Relaxed crystal structures

Bi2InSe4 (R-3m), relaxed in r2SCAN+rVV10:
{"group": "R-3m", "cell": {"a": 4.154, "c": 38.913}, "sites": [["Bi", "6c", 0, 0, 0.4261], ["In", "3a", 0, 0, 0], ["Se", "6c", 0, 0, 0.1322], ["Se", "6c", 0, 0, 0.2917]]}

ScIn2Se4 (R-3m), relaxed in r2SCAN:
{"group": "R-3m", "cell": {"a": 4.068, "c": 41.23}, "sites": [["Sc", "3a", 0, 0, 0], ["In", "6c", 0, 0, 0.2347], ["Se", "6c", 0, 0, 0.128], ["Se", "6c", 0, 0, 0.2986]]}

Na2CaSi4 (R-3m), relaxed in r2SCAN:
{"group": "R-3m", "cell": {"a": 3.85, "c": 40.031}, "sites": [["Na", "6c", 0, 0, 0.1237], ["Ca", "3a", 0, 0, 0], ["Si", "6c", 0, 0, 0.2601], ["Si", "6c", 0, 0, 0.3854]]}

KZr2Te4 (R-3m), relaxed in r2SCAN+rVV10:
{"group": "R-3m", "cell": {"a": 4.064, "c": 45.32}, "sites": [["K", "3a", 0, 0, 0], ["Zr", "6c", 0, 0, 0.4273], ["Te", "6c", 0, 0, 0.1317], ["Te", "6c", 0, 0, 0.2788]]}
